Relaxed crystal structures

UCuAs2 (P4/nmm), relaxed in r2SCAN:
{"group": "P4/nmm", "origin": 2, "cell": {"a": 3.94, "c": 9.898}, "sites": [["U", "2c", 0.25, 0.25, 0.2682], ["Cu", "2a", 0.75, 0.25, 0], ["As", "2b", 0.75, 0.25, 0.5], ["As", "2c", 0.25, 0.25, 0.845]]}

UNiAs2 (P4/nmm), relaxed in r2SCAN:
{"group": "P4/nmm", "origin": 2, "cell": {"a": 3.963, "c": 9.31}, "sites": [["U", "2c", 0.25, 0.25, 0.2538], ["Ni", "2a", 0.75, 0.25, 0], ["As", "2b", 0.75, 0.25, 0.5], ["As", "2c", 0.25, 0.25, 0.8545]]}

ThNiAsN (P4/nmm), relaxed in r2SCAN:
{"group": "P4/nmm", "origin": 2, "cell": {"a": 4.104, "c": 8.169}, "sites": [["Th", "2c", 0.25, 0.25, 0.3602], ["Ni", "2a", 0.75, 0.25, 0], ["N", "2b", 0.75, 0.25, 0.5], ["As", "2c", 0.25, 0.25, 0.8642]]}

KUAsS (P4/nmm), relaxed in r2SCAN:
{"group": "P4/nmm", "origin": 2, "cell": {"a": 5.649, "c": 8.797}, "sites": [["K", "2a", 0.75, 0.25, 0], ["As", "2b", 0.75, 0.25, 0.5], ["U", "2c", 0.25, 0.25, 0.4229], ["S", "2c", 0.25, 0.25, 0.1379]]}

Li2NiAs (P4/nmm), relaxed in r2SCAN:
{"group": "P4/nmm", "origin": 2, "cell": {"a": 4.123, "c": 5.887}, "sites": [["Ni", "2a", 0.75, 0.25, 0], ["Li", "2b", 0.75, 0.25, 0.5], ["Li", "2c", 0.25, 0.25, 0.2296], ["As", "2c", 0.25, 0.25, 0.7752]]}

LiNiRhAs (P4/nmm), relaxed in r2SCAN:
{"group": "P4/nmm", "origin": 2, "cell": {"a": 4.166, "c": 5.512}, "sites": [["Ni", "2a", 0.75, 0.25, 0], ["Rh", "2b", 0.75, 0.25, 0.5], ["Li", "2c", 0.25, 0.25, 0.2403], ["As", "2c", 0.25, 0.25, 0.7693]]}

LiPdPtAs (P4/nmm), relaxed in PBE:
{"group": "P4/nmm", "origin": 2, "cell": {"a": 4.559, "c": 5.661}, "sites": [["Pt", "2a", 0.75, 0.25, 0], ["Pd", "2b", 0.75, 0.25, 0.5], ["Li", "2c", 0.25, 0.25, 0.2525], ["As", "2c", 0.25, 0.25, 0.7566]]}

LiRhPdAs (P4/nmm), relaxed in r2SCAN:
{"group": "P4/nmm", "origin": 2, "cell": {"a": 4.325, "c": 5.753}, "sites": [["Pd", "2a", 0.75, 0.25, 0], ["Rh", "2b", 0.75, 0.25, 0.5], ["Li", "2c", 0.25, 0.25, 0.2414], ["As", "2c", 0.25, 0.25, 0.7307]]}

SrCaPtAs (P4/nmm), relaxed in PBE:
{"group": "P4/nmm", "origin": 2, "cell": {"a": 5.376, "c": 6.745}, "sites": [["Ca", "2a", 0.75, 0.25, 0], ["Sr", "2b", 0.75, 0.25, 0.5], ["Pt", "2c", 0.25, 0.25, 0.2006], ["As", "2c", 0.25, 0.25, 0.7832]]}

LaNiAsN (P4/nmm), relaxed in r2SCAN:
{"group": "P4/nmm", "origin": 2, "cell": {"a": 4.139, "c": 8.596}, "sites": [["La", "2c", 0.25, 0.25, 0.3637], ["Ni", "2a", 0.75, 0.25, 0], ["N", "2b", 0.75, 0.25, 0.5], ["As", "2c", 0.25, 0.25, 0.8749]]}

PaNiAsN (P4/nmm), relaxed in r2SCAN:
{"group": "P4/nmm", "origin": 2, "cell": {"a": 3.911, "c": 7.943}, "sites": [["Pa", "2c", 0.25, 0.25, 0.3503], ["Ni", "2a", 0.75, 0.25, 0], ["N", "2b", 0.75, 0.25, 0.5], ["As", "2c", 0.25, 0.25, 0.8393]]}

ThPtAsN (P4/nmm), relaxed in r2SCAN:
{"group": "P4/nmm", "origin": 2, "cell": {"a": 4.238, "c": 8.216}, "sites": [["Th", "2c", 0.25, 0.25, 0.3681], ["Pt", "2a", 0.75, 0.25, 0], ["N", "2b", 0.75, 0.25, 0.5], ["As", "2c", 0.25, 0.25, 0.8389]]}

ThPtAsN (P4/nmm), no spin, relaxed in r2SCAN:
{"group": "P4/nmm", "origin": 2, "cell": {"a": 4.462, "c": 7.442}, "sites": [["Th", "2c", 0.25, 0.25, 0.3675], ["As", "2a", 0.75, 0.25, 0], ["N", "2b", 0.75, 0.25, 0.5], ["Pt", "2c", 0.25, 0.25, 0.8643]]}

ThPdAsN (P4/nmm), relaxed in r2SCAN:
{"group": "P4/nmm", "origin": 2, "cell": {"a": 4.207, "c": 8.31}, "sites": [["Th", "2c", 0.25, 0.25, 0.3679], ["Pd", "2a", 0.75, 0.25, 0], ["N", "2b", 0.75, 0.25, 0.5], ["As", "2c", 0.25, 0.25, 0.84]]}
